Relaxed structures from a DFT study of Ru on Sc's site in ScAl7N8 (Cm)

They can include metastable forms and reference structures, such as a clean host or a free molecule. Learned potentials proposed many of the starting structures, and made any amorphous part.

A periodic cell (Al28N32RuSc3, charge -1, atomic moments summing to 1.6 μB), relaxed in r2SCAN:
64
Lattice="-5.0116 6.3218 5.4805 5.0116 6.3218 -5.4805 -5.0257 6.3218 -5.484" pbc="T T T"
Al 0.039 11.051 -8.202
N -0.63 9.479 -7.404
Al -2.509 9.486 -7.323
Al -2.439 12.643 -7.309
N -0.526 12.643 -7.289
Al 0.036 6.321 -5.459
N 2.021 6.322 -5.472
Al -4.978 9.458 -5.46
N -3.031 9.489 -5.471
Sc -0.012 9.461 -5.474
N 2.065 9.474 -5.482
Sc -5.016 12.643 -5.484
N -2.942 12.644 -5.48
Al -4.978 15.828 -5.459
N -3.031 15.797 -5.471
N -0.615 7.79 -4.494
Al -2.523 7.87 -4.548
Al 2.597 7.918 -4.53
N -5.602 10.976 -4.504
Al -2.461 11.072 -4.537
N -0.58 11.138 -4.503
Al -2.461 14.215 -4.537
N -5.602 14.31 -4.503
N -5.591 8.065 -4.428
N -5.591 17.222 -4.428
N -3.07 4.727 -2.711
Al 0.02 4.763 -2.739
N 1.932 4.759 -2.724
Al -4.973 7.913 -2.722
N -3.069 7.917 -2.711
Al 0.02 7.879 -2.739
N 1.932 7.884 -2.724
Al -4.999 11.041 -2.739
N -3.089 11.046 -2.729
Al 0.047 11.073 -2.724
Al -4.999 14.246 -2.738
N -3.089 14.241 -2.729
N -0.642 12.643 -2.084
N -0.625 6.321 -1.934
N -5.641 9.486 -1.924
Al -2.492 12.643 -1.864
Al -2.435 3.157 -1.824
N -0.521 3.169 -1.83
Al -2.505 6.322 -1.84
Al -7.52 9.479 -1.843
Al -2.435 9.486 -1.824
N -0.521 9.473 -1.83
Al -7.5 12.643 -1.811
N -5.554 12.643 -1.821
Ru -0.114 12.644 -0.077
Al -4.985 6.321 0.039
N -3.03 6.322 0.017
Sc -5.023 9.504 0.007
N -2.946 9.49 -0.001
N -8.025 12.643 -0.006
Al -2.455 4.722 0.938
Al -2.455 7.921 0.938
Al -2.415 11.048 0.95
Al -7.534 11.094 0.933
N -5.591 7.826 0.978
N -5.627 11.175 0.986
N -3.06 4.745 2.748
N -3.059 7.898 2.748
Al -4.964 7.891 2.756

A periodic cell (Al28N32RuSc3, charge -1, atomic moments summing to 3.4 μB), relaxed in r2SCAN:
64
Lattice="-5.0116 6.3218 5.4805 5.0116 6.3218 -5.4805 -5.0257 6.3218 -5.484" pbc="T T T"
Al 0.013 11.067 -8.24
N -0.64 9.492 -7.426
Al -2.518 9.485 -7.324
Al -2.443 12.643 -7.301
N -0.53 12.643 -7.289
N 1.907 6.322 -5.466
Al -4.994 9.431 -5.457
N -3.032 9.482 -5.462
Sc -0.008 9.485 -5.487
N 2.062 9.473 -5.479
N -2.958 12.643 -5.476
N -3.032 15.805 -5.463
Al -4.994 15.855 -5.456
N -2.752 6.321 -5.434
Al -0.027 6.321 -5.447
N -0.573 7.831 -4.474
Al -2.454 7.907 -4.512
Al 2.561 7.879 -4.55
N -5.618 7.976 -4.492
N -5.609 10.958 -4.508
Al -2.474 11.077 -4.531
N -0.589 11.152 -4.491
Al -2.474 14.21 -4.531
N -5.609 14.328 -4.508
N -5.619 17.31 -4.491
Al -4.998 7.897 -2.76
N -3.083 4.726 -2.713
Al 0.037 4.755 -2.723
N 1.94 4.76 -2.716
N -3.083 7.917 -2.713
Al 0.037 7.887 -2.723
N 1.94 7.884 -2.716
Al -5.003 11.033 -2.746
N -3.102 11.037 -2.728
Al 0.019 11.084 -2.712
N -3.102 14.25 -2.728
Al -5.003 14.254 -2.746
N -0.734 12.643 -2.019
N -0.629 6.321 -1.935
N -5.651 9.472 -1.946
Al -2.445 3.157 -1.82
N -0.53 3.165 -1.823
Al -2.513 6.322 -1.839
Al -7.529 9.48 -1.843
Al -2.445 9.486 -1.819
N -0.529 9.478 -1.823
Al -7.466 12.643 -1.815
N -5.539 12.643 -1.848
Al -2.574 12.643 -1.825
Ru -9.818 12.643 -0.207
Al -4.987 6.321 0.037
N -3.029 6.321 0.022
Sc -0.009 6.321 0.004
Sc -5.019 9.479 -0.006
N -2.95 9.492 0.002
Al -2.463 4.714 0.944
Al -2.463 7.928 0.944
Al -2.45 11.086 0.931
N -5.601 7.813 0.989
Al -7.466 11.058 0.968
N -5.584 11.133 1.006
N -3.076 4.755 2.756
Al -4.992 7.881 2.769
N -3.076 7.888 2.756

A periodic cell (Al28N32RuSc3, charge +1), relaxed in r2SCAN:
64
Lattice="-5.0116 6.3218 5.4805 5.0116 6.3218 -5.4805 -5.0257 6.3218 -5.484" pbc="T T T"
Al 0.048 11.065 -8.191
N -0.634 9.507 -7.435
Al -2.515 9.494 -7.33
Al -2.459 12.644 -7.304
N -0.534 12.644 -7.295
Al -2.516 15.794 -7.33
N -3.11 6.323 -5.475
Al 0.03 6.322 -5.455
N 2.005 6.322 -5.461
Ru 4.864 6.323 -5.474
Al -4.955 9.497 -5.48
N -3.022 9.491 -5.468
Sc -0.038 9.489 -5.478
N 2.047 9.475 -5.475
N -2.966 12.644 -5.479
Al -4.955 15.792 -5.481
N -3.022 15.797 -5.468
N -0.62 7.799 -4.506
Al -2.51 7.884 -4.537
Al 2.526 7.92 -4.533
N -5.581 7.955 -4.52
N -5.605 10.943 -4.493
Al -2.475 11.086 -4.525
N -0.59 11.167 -4.461
Al -2.475 14.202 -4.525
N -5.606 14.345 -4.493
N -5.581 17.333 -4.52
N -3.074 4.729 -2.717
Al 0.014 4.767 -2.741
N 1.929 4.759 -2.731
Al -4.963 7.902 -2.71
N -3.074 7.915 -2.717
Al 0.014 7.877 -2.74
N 1.929 7.885 -2.731
Al -5.001 11.04 -2.728
N -3.087 11.055 -2.713
Al 0.059 11.056 -2.722
Al -5.001 14.248 -2.729
N -3.087 14.233 -2.714
N -5.646 9.459 -1.954
N -0.622 6.322 -1.927
N -0.605 12.644 -1.88
Al -2.444 3.159 -1.818
N -0.524 3.163 -1.821
Al -2.502 6.322 -1.833
Al -2.445 9.485 -1.818
N -0.525 9.482 -1.822
Al -7.493 12.644 -1.82
N -5.57 12.644 -1.81
Al -2.535 12.644 -1.839
Al -4.977 6.322 0.043
N -3.023 6.322 0.024
Sc -0.014 6.322 0.012
Sc -5.05 9.477 0.003
N -2.966 9.492 0.005
Al -2.464 4.72 0.946
Al -2.465 7.925 0.946
Al -2.485 11.046 0.948
Al -7.522 11.082 0.944
N -5.602 7.799 1.02
N -5.632 11.167 0.974
N -3.064 4.749 2.762
Al -4.953 7.91 2.759
N -3.064 7.895 2.762

A periodic cell (Al28N32RuSc3, charge +3, atomic moments summing to 1.7 μB), relaxed in r2SCAN:
64
Lattice="-5.0116 6.3218 5.4805 5.0116 6.3218 -5.4805 -5.0257 6.3218 -5.484" pbc="T T T"
Al 0.055 11.078 -8.161
N -0.625 9.515 -7.453
Al -2.505 9.497 -7.34
Al -2.46 12.643 -7.301
N -0.534 12.644 -7.29
N -3.133 6.321 -5.482
Al 0.019 6.321 -5.467
N 1.968 6.322 -5.467
Ru 4.997 6.322 -5.477
Al -4.944 9.526 -5.512
N -3.021 9.486 -5.476
Sc -0.031 9.497 -5.49
N 2.063 9.464 -5.477
N -2.975 12.643 -5.484
Al -4.943 15.761 -5.513
N -3.021 15.8 -5.475
N -5.553 7.875 -4.577
N -5.552 17.412 -4.577
N -0.615 7.8 -4.516
Al -2.473 7.943 -4.508
Al 2.473 7.902 -4.546
N -5.601 10.923 -4.492
Al -2.473 11.097 -4.532
N -0.586 11.171 -4.455
Al -2.473 14.189 -4.532
N -5.6 14.364 -4.492
N -3.078 4.731 -2.725
Al 0.025 4.776 -2.744
N 1.946 4.759 -2.744
Al -4.957 7.887 -2.681
N -3.078 7.912 -2.725
Al 0.025 7.867 -2.744
N 1.946 7.884 -2.743
Al -4.985 11.031 -2.735
Al 0.066 11.015 -2.738
N -3.066 11.059 -2.714
N -3.066 14.228 -2.714
Al -4.985 14.255 -2.736
N -5.638 9.449 -1.971
N -0.61 6.321 -1.928
Al -7.517 9.468 -1.86
Al -7.458 12.643 -1.897
Al -2.439 3.157 -1.821
N -0.522 3.171 -1.828
Al -2.488 6.321 -1.834
Al -2.44 9.486 -1.821
N -0.523 9.472 -1.828
N -5.562 12.643 -1.823
Al -2.587 12.643 -1.826
N -0.568 12.643 -1.782
Al -4.96 6.321 0.049
N -3.007 6.321 0.022
Sc -0.022 6.321 0.018
Sc -5.042 9.468 -0.009
N -2.948 9.501 0.004
Al -2.459 4.715 0.939
Al -2.458 7.928 0.939
Al -2.538 11.063 0.934
N -5.598 7.793 1.025
Al -7.484 11.022 0.973
N -5.626 11.164 0.964
Al -4.945 7.95 2.742
N -3.067 4.749 2.762
N -3.066 7.894 2.762

A periodic cell (Al28N32RuSc3, charge -3, atomic moments summing to 1.6 μB), relaxed in r2SCAN:
64
Lattice="-5.0116 6.3218 5.4805 5.0116 6.3218 -5.4805 -5.0257 6.3218 -5.484" pbc="T T T"
Al 0.01 11.098 -8.289
N -0.638 9.502 -7.445
Al -2.514 9.497 -7.342
Al -2.446 12.646 -7.294
N -0.531 12.644 -7.266
Al -2.513 15.796 -7.337
Ru -4.407 6.347 -5.486
Al -0.242 6.316 -5.466
N 1.789 6.322 -5.468
Al -4.979 9.333 -5.463
N -3.002 9.525 -5.473
Sc -0.048 9.508 -5.482
N 2.017 9.47 -5.494
N -2.96 12.649 -5.465
N -3.017 15.774 -5.47
Al -4.991 15.934 -5.459
Al 2.493 7.855 -4.567
N -5.717 7.947 -4.493
Al -2.514 7.89 -4.547
N -5.6 10.917 -4.54
Al -2.46 11.091 -4.516
Al -2.461 14.204 -4.512
N -5.601 14.359 -4.545
N -5.696 17.345 -4.502
N -0.585 7.884 -4.442
N -0.579 11.174 -4.449
Al -5.001 7.866 -2.811
Al -5.002 11.021 -2.771
Al -5.004 14.263 -2.774
N -3.079 4.713 -2.703
Al 0.027 4.733 -2.708
N 1.923 4.775 -2.707
N -3.077 7.931 -2.695
Al 0.022 7.903 -2.711
N 1.917 7.875 -2.702
N -3.103 11.038 -2.73
N -3.107 14.248 -2.728
Al 0.018 11.137 -2.628
N -5.648 9.462 -1.959
N -5.539 12.644 -1.96
Al -2.516 6.32 -1.852
N -0.632 6.319 -1.928
Al -7.487 12.647 -1.896
N -0.735 12.64 -1.885
Al -2.452 3.146 -1.815
N -0.539 3.15 -1.807
Al -2.444 9.498 -1.82
N -0.532 9.49 -1.809
Al -2.565 12.642 -1.78
N -7.364 12.632 -0.057
N -3.013 6.321 0.015
Sc -0.014 6.314 0.015
Sc -5.041 9.456 0
N -2.978 9.499 -0.015
Al -4.974 6.322 0.061
Al -2.456 4.687 0.92
Al -2.456 7.954 0.918
Al -7.508 11.069 0.938
Al -2.503 11.115 0.91
N -5.591 7.794 1.031
N -5.587 11.07 1.043
N -3.071 4.726 2.711
N -3.069 7.922 2.705
Al -4.989 7.824 2.864

A periodic cell (Al28N32RuSc3, charge -2, atomic moments summing to 2.5 μB), relaxed in r2SCAN:
64
Lattice="-5.0116 6.3218 5.4805 5.0116 6.3218 -5.4805 -5.0257 6.3218 -5.484" pbc="T T T"
Al 0.006 11.072 -8.256
N -0.639 9.487 -7.427
Al -2.517 9.484 -7.329
Al -2.447 12.643 -7.3
N -0.533 12.643 -7.281
Al -0.131 6.321 -5.459
N 1.852 6.322 -5.468
Al -4.999 9.4 -5.458
N -3.031 9.493 -5.467
Sc -0.019 9.496 -5.481
N 2.046 9.478 -5.49
N -2.961 12.643 -5.473
N -3.031 15.794 -5.467
Al -4.998 15.887 -5.458
Al 2.528 7.87 -4.56
Al -2.481 7.888 -4.545
N -0.571 7.861 -4.458
N -5.671 7.99 -4.478
N -5.606 10.949 -4.52
Al -2.469 11.079 -4.527
N -0.588 11.161 -4.475
Al -2.469 14.207 -4.527
N -5.606 14.337 -4.52
N -5.671 17.297 -4.477
Al -5.005 7.892 -2.776
Al -4.993 11.033 -2.757
Al -4.993 14.254 -2.757
N -3.086 4.726 -2.721
Al 0.031 4.747 -2.717
N 1.93 4.762 -2.71
N -3.086 7.918 -2.721
Al 0.031 7.896 -2.717
N 1.931 7.882 -2.709
N -3.093 11.039 -2.729
Al 0.016 11.111 -2.674
N -3.093 14.248 -2.729
N -0.7 12.643 -1.952
Al -2.516 6.322 -1.851
N -0.633 6.321 -1.934
N -5.65 9.478 -1.946
Al -7.46 12.643 -1.856
N -5.528 12.643 -1.905
Al -2.446 3.158 -1.825
N -0.534 3.159 -1.818
Al -7.528 9.481 -1.848
Al -2.446 9.485 -1.825
N -0.533 9.483 -1.817
Al -2.54 12.643 -1.8
Al -4.986 6.321 0.045
N -3.026 6.321 0.015
Sc -0.012 6.321 0.005
Sc -5.031 9.469 -0.001
N -2.965 9.487 -0.01
Ru -9.67 12.643 -0.034
N -7.542 12.643 -0.025
Al -2.461 4.707 0.934
Al -2.461 7.936 0.935
Al -7.492 11.077 0.935
Al -2.484 11.095 0.92
N -5.599 7.804 1.005
N -5.582 11.104 1.022
N -3.074 4.745 2.737
N -3.074 7.898 2.737
Al -4.995 7.854 2.806

A periodic cell (Al28N32RuSc3, atomic moments summing to 0.8 μB), relaxed in r2SCAN:
64
Lattice="-5.0116 6.3218 5.4805 5.0116 6.3218 -5.4805 -5.0257 6.3218 -5.484" pbc="T T T"
Al 0.058 11.067 -8.19
N -0.62 9.495 -7.424
Al -2.502 9.488 -7.327
Al -2.437 12.643 -7.304
N -0.519 12.643 -7.283
Al 0.049 6.322 -5.46
N 2.04 6.321 -5.479
Al -4.958 9.462 -5.462
N -3.021 9.481 -5.472
Sc -0.007 9.463 -5.484
N 2.078 9.467 -5.478
Sc -5.017 12.643 -5.473
N -2.945 12.643 -5.478
Al -4.958 15.824 -5.462
N -3.02 15.804 -5.471
N -0.606 7.789 -4.498
Al -2.508 7.872 -4.543
Al 2.583 7.911 -4.527
N -5.564 7.971 -4.457
N -5.592 10.949 -4.5
Al -2.458 11.072 -4.54
N -0.573 11.142 -4.502
Al -2.458 14.213 -4.54
N -5.591 14.337 -4.5
N -5.565 17.315 -4.456
Al 0.068 11.06 -2.752
N -3.056 4.728 -2.709
Al 0.03 4.763 -2.736
N 1.942 4.759 -2.727
Al -4.953 7.897 -2.71
N -3.055 7.914 -2.709
Al 0.03 7.879 -2.735
N 1.943 7.884 -2.727
Al -4.988 11.036 -2.737
N -3.077 11.046 -2.729
N -3.077 14.239 -2.73
Al -4.988 14.25 -2.736
N -0.61 12.643 -2.037
N -0.608 6.321 -1.925
N -5.631 9.469 -1.944
Al -2.502 12.643 -1.874
Al -2.424 3.154 -1.823
N -0.507 3.155 -1.825
Al -2.488 6.321 -1.835
Al -7.513 9.476 -1.846
Al -2.424 9.488 -1.823
N -0.507 9.487 -1.825
Al -7.486 12.643 -1.821
N -5.546 12.643 -1.82
Ru -0.15 12.643 -0.088
Al -4.969 6.321 0.037
N -3.011 6.321 0.022
Sc -5.019 9.501 -0.003
N -2.934 9.497 0.003
N -8.07 12.643 -0.013
Al -2.446 4.717 0.94
Al -2.446 7.925 0.94
Al -7.52 11.093 0.937
N -5.585 7.821 0.978
Al -2.429 11.053 0.954
N -5.618 11.175 0.982
N -3.05 4.745 2.748
Al -4.944 7.904 2.729
N -3.05 7.897 2.749

A periodic cell (Al28N32RuSc3, charge +2, atomic moments summing to 0.9 μB), relaxed in r2SCAN:
64
Lattice="-5.0116 6.3218 5.4805 5.0116 6.3218 -5.4805 -5.0257 6.3218 -5.484" pbc="T T T"
Al 0.041 11.069 -8.174
N -0.634 9.51 -7.44
Al -2.514 9.492 -7.333
Al -2.466 12.644 -7.299
N -0.541 12.644 -7.298
Al -2.515 15.796 -7.334
N -3.119 6.322 -5.474
Al 0.022 6.322 -5.461
N 1.982 6.322 -5.458
Al -4.949 9.521 -5.503
N -3.022 9.488 -5.469
Sc -0.039 9.496 -5.478
N 2.053 9.471 -5.473
N -2.973 12.644 -5.479
Al -4.95 15.766 -5.504
N -3.022 15.801 -5.47
Ru 4.942 6.319 -5.433
N -5.563 7.928 -4.567
N -5.561 17.358 -4.563
N -0.62 7.8 -4.511
Al -2.492 7.912 -4.515
Al 2.493 7.91 -4.539
N -5.607 10.936 -4.492
Al -2.476 11.092 -4.525
N -0.591 11.173 -4.453
Al -2.476 14.196 -4.525
N -5.607 14.352 -4.492
N -3.087 4.73 -2.719
Al 0.017 4.772 -2.743
N 1.937 4.758 -2.736
Al -4.971 7.897 -2.696
N -3.087 7.914 -2.719
Al 0.016 7.873 -2.743
N 1.936 7.886 -2.736
Al -4.997 11.038 -2.731
N -3.082 11.057 -2.712
Al 0.055 11.052 -2.718
Al -4.997 14.249 -2.73
N -3.082 14.231 -2.712
N -5.647 9.456 -1.961
N -0.622 6.323 -1.928
Al -7.482 12.644 -1.851
Al -2.446 3.157 -1.819
N -0.526 3.168 -1.828
Al -2.502 6.322 -1.831
Al -2.447 9.487 -1.82
N -0.527 9.477 -1.828
N -5.568 12.644 -1.813
Al -2.557 12.644 -1.827
N -0.603 12.646 -1.806
Al -4.976 6.323 0.047
N -3.023 6.322 0.024
Sc -0.021 6.322 0.016
Sc -5.05 9.471 0
N -2.958 9.495 0.007
Al -2.466 4.72 0.947
Al -2.466 7.924 0.947
Al -2.518 11.055 0.942
N -5.603 7.795 1.028
Al -7.503 11.054 0.965
N -5.631 11.166 0.97
N -3.071 4.752 2.765
Al -4.955 7.916 2.762
N -3.07 7.893 2.765

A periodic cell (Al28N32RuSc3, charge +5), relaxed in r2SCAN:
64
Lattice="-5.0116 6.3218 5.4805 5.0116 6.3218 -5.4805 -5.0257 6.3218 -5.484" pbc="T T T"
Al 0.055 11.083 -8.134
N -0.626 9.517 -7.46
Al -2.503 9.497 -7.343
Al -2.47 12.643 -7.295
N -0.544 12.643 -7.284
Ru -5.015 6.321 -5.478
Al 0.013 6.321 -5.467
N 1.955 6.321 -5.468
Al -4.932 9.549 -5.531
N -3.017 9.485 -5.478
Sc -0.035 9.495 -5.495
N 2.069 9.46 -5.473
N -2.993 12.643 -5.484
Al -4.932 15.737 -5.531
N -3.017 15.802 -5.478
N -5.531 7.839 -4.61
N -5.531 17.447 -4.61
N -0.614 7.799 -4.515
Al 2.428 7.894 -4.546
Al -2.457 7.983 -4.48
N -5.601 10.909 -4.483
Al -2.476 11.108 -4.533
N -0.586 11.174 -4.457
Al -2.476 14.178 -4.533
N -5.601 14.378 -4.483
Al 0.074 10.986 -2.755
N -3.085 4.732 -2.722
Al 0.032 4.781 -2.742
N 1.954 4.758 -2.743
Al -4.956 7.882 -2.653
N -3.085 7.911 -2.722
Al 0.032 7.862 -2.742
N 1.954 7.884 -2.743
Al -4.979 11.027 -2.735
N -3.054 11.059 -2.713
N -3.054 14.227 -2.713
Al -4.979 14.26 -2.735
N -5.638 9.447 -1.979
N -0.61 6.322 -1.931
Al -7.515 9.467 -1.863
Al -7.436 12.643 -1.944
Al -2.44 3.153 -1.817
N -0.524 3.177 -1.83
Al -2.486 6.321 -1.834
Al -2.441 9.49 -1.817
N -0.525 9.466 -1.83
N -5.553 12.643 -1.826
Al -2.635 12.643 -1.82
N -0.541 12.643 -1.73
Al -4.954 6.321 0.05
N -2.994 6.322 0.024
Sc -0.045 6.322 0.021
Sc -5.048 9.47 -0.014
N -2.943 9.505 0.008
N -8.186 12.643 -0.006
Al -2.463 4.714 0.936
Al -2.463 7.929 0.936
Al -2.584 11.07 0.934
N -5.598 7.79 1.024
Al -7.469 10.982 1.001
N -5.626 11.165 0.966
Al -4.938 7.979 2.726
N -3.066 4.75 2.764
N -3.066 7.894 2.765

A periodic cell (Al28N32RuSc3, charge +4, atomic moments summing to 0.9 μB), relaxed in r2SCAN:
64
Lattice="-5.0116 6.3218 5.4805 5.0116 6.3218 -5.4805 -5.0257 6.3218 -5.484" pbc="T T T"
Al 0.051 11.08 -8.145
N -0.625 9.517 -7.454
Al -2.503 9.495 -7.343
Al -2.465 12.643 -7.296
N -0.541 12.643 -7.291
Ru -5.025 6.321 -5.469
Al 0.013 6.322 -5.471
N 1.958 6.321 -5.463
Al -4.936 9.544 -5.526
N -3.016 9.484 -5.478
Sc -0.03 9.495 -5.491
N 2.073 9.46 -5.473
N -2.981 12.643 -5.484
Al -4.936 15.742 -5.526
N -3.016 15.802 -5.478
N -5.531 7.868 -4.613
N -5.531 17.418 -4.612
N -0.616 7.798 -4.515
Al 2.447 7.895 -4.543
Al -2.464 7.964 -4.489
N -5.601 10.919 -4.49
Al -2.473 11.104 -4.528
N -0.586 11.173 -4.456
Al -2.473 14.183 -4.528
N -5.601 14.368 -4.491
N -3.085 4.731 -2.723
Al 0.029 4.781 -2.743
N 1.95 4.758 -2.742
Al -4.96 7.885 -2.664
N -3.085 7.912 -2.723
Al 0.029 7.862 -2.743
N 1.95 7.884 -2.742
Al -4.983 11.03 -2.737
Al 0.072 11.006 -2.745
N -3.064 11.058 -2.714
N -3.064 14.229 -2.713
Al -4.983 14.256 -2.738
N -5.638 9.447 -1.973
N -0.613 6.322 -1.929
Al -7.515 9.47 -1.863
Al -7.449 12.643 -1.919
Al -2.439 3.151 -1.821
N -0.522 3.174 -1.833
Al -2.488 6.321 -1.83
Al -2.44 9.491 -1.821
N -0.523 9.469 -1.834
N -5.559 12.643 -1.825
Al -2.611 12.643 -1.821
N -0.577 12.644 -1.746
Al -4.959 6.321 0.048
N -3.007 6.322 0.021
Sc -0.03 6.322 0.02
Sc -5.043 9.47 -0.01
N -2.939 9.505 0.008
N -8.167 12.643 -0.006
Al -2.457 4.718 0.939
Al -2.457 7.925 0.939
Al -2.565 11.07 0.938
N -5.597 7.792 1.025
Al -7.475 11.001 0.992
N -5.628 11.167 0.965
Al -4.939 7.958 2.736
N -3.066 4.75 2.762
N -3.066 7.894 2.762

A periodic cell (Al28N32RuSc3, charge -5), relaxed in r2SCAN:
64
Lattice="-5.0116 6.3218 5.4805 5.0116 6.3218 -5.4805 -5.0257 6.3218 -5.484" pbc="T T T"
Al 0.027 11.142 -8.31
N -0.617 9.538 -7.432
Al -2.487 9.511 -7.343
Al -2.442 12.65 -7.277
N -0.529 12.653 -7.232
Al -0.32 6.332 -5.464
N 1.728 6.333 -5.453
Al -4.936 9.263 -5.493
N -2.958 9.546 -5.466
Sc -0.065 9.533 -5.451
N 2.006 9.466 -5.507
Sc -5.021 12.659 -5.46
N -2.941 15.746 -5.467
Al -4.924 16.073 -5.5
N -2.938 12.648 -5.444
Al -2.563 7.863 -4.572
Al 2.476 7.856 -4.567
N -5.569 10.904 -4.584
N -5.568 14.413 -4.585
N -5.749 7.974 -4.463
Al -2.422 11.101 -4.482
Al -2.422 14.194 -4.481
N -5.773 17.336 -4.457
N -0.59 7.908 -4.422
N -0.541 11.192 -4.378
Al -4.984 7.845 -2.824
Al -5.037 11.016 -2.793
Al -5.038 14.295 -2.794
N -3.069 4.721 -2.689
Al 0.007 4.738 -2.701
N 1.905 4.786 -2.684
N -3.07 7.936 -2.695
Al 0.012 7.921 -2.701
N 1.912 7.872 -2.689
N -3.145 11.031 -2.736
N -3.145 14.272 -2.736
Al 0.097 11.199 -2.448
N -5.627 9.449 -1.957
N -5.543 12.654 -1.993
Al -2.508 6.33 -1.855
N -0.629 6.33 -1.916
Al -7.497 9.47 -1.864
Al -7.581 12.651 -1.862
N -0.902 12.651 -1.893
Al -2.452 3.144 -1.822
N -0.55 3.166 -1.806
Al -2.455 9.513 -1.821
N -0.553 9.488 -1.808
Al -2.684 12.652 -1.781
Ru -9.496 12.629 -0.143
N -7.319 12.659 -0.055
N -2.99 6.333 0.014
Sc -5.094 9.449 0.03
N -3.02 9.516 -0.029
Al -4.955 6.329 0.112
Al -2.422 4.674 0.889
Al -2.423 7.995 0.891
Al -7.589 11.124 0.904
Al -2.555 11.124 0.916
N -5.552 7.785 1.106
N -5.607 11.079 1.058
N -2.995 4.692 2.661
N -2.998 7.966 2.664
Al -4.919 7.778 3.024

A periodic cell (Al28N32RuSc3, charge -4, atomic moments summing to 0.8 μB), relaxed in r2SCAN:
64
Lattice="-5.0116 6.3218 5.4805 5.0116 6.3218 -5.4805 -5.0257 6.3218 -5.484" pbc="T T T"
Al 0.051 11.144 -8.332
N -0.618 9.521 -7.465
Al -2.493 9.504 -7.348
Al -2.444 12.649 -7.29
N -0.534 12.642 -7.253
Al -0.293 6.321 -5.477
N 1.761 6.32 -5.476
Al -4.945 9.263 -5.483
N -2.974 9.532 -5.474
Sc -0.072 9.5 -5.488
N 2 9.457 -5.483
Sc -5.032 12.624 -5.457
N -2.952 12.655 -5.457
N -3.005 15.786 -5.463
Al -4.979 15.957 -5.463
Ru -4.424 6.343 -5.448
Al 2.468 7.845 -4.561
N -5.592 10.879 -4.564
N -5.59 14.367 -4.565
Al -2.562 7.848 -4.55
N -5.751 7.928 -4.491
Al -2.449 11.094 -4.513
Al -2.447 14.213 -4.505
N -5.74 17.331 -4.499
N -0.599 7.888 -4.427
N -0.569 11.176 -4.449
Al -4.966 7.817 -2.845
Al -5.005 11.003 -2.792
Al -5.001 14.274 -2.788
N -3.048 4.702 -2.651
Al 0.014 4.733 -2.702
N 1.912 4.78 -2.698
N -3.051 7.943 -2.664
Al 0.011 7.908 -2.703
N 1.907 7.878 -2.691
N -3.107 11.034 -2.736
N -3.104 14.255 -2.728
Al 0.027 11.143 -2.624
N -5.641 9.441 -1.974
N -5.524 12.639 -2.008
N -0.625 6.322 -1.911
Al -7.516 9.477 -1.854
N -0.765 12.632 -1.922
Al -7.507 12.671 -1.894
Al -2.44 3.136 -1.796
N -0.535 3.145 -1.806
Al -2.507 6.323 -1.835
Al -2.444 9.51 -1.811
N -0.533 9.503 -1.807
Al -2.581 12.642 -1.787
N -7.32 12.637 -0.1
N -3.006 6.319 0.03
Sc -5.07 9.462 0.001
N -3 9.506 -0.017
Al -4.97 6.329 0.067
Al -2.449 4.671 0.919
Al -2.445 7.969 0.902
Al -2.532 11.118 0.912
Al -7.563 11.134 0.957
N -5.575 7.797 1.051
N -5.603 11.075 1.054
N -3.062 4.729 2.708
N -3.038 7.944 2.679
Al -4.953 7.811 2.908
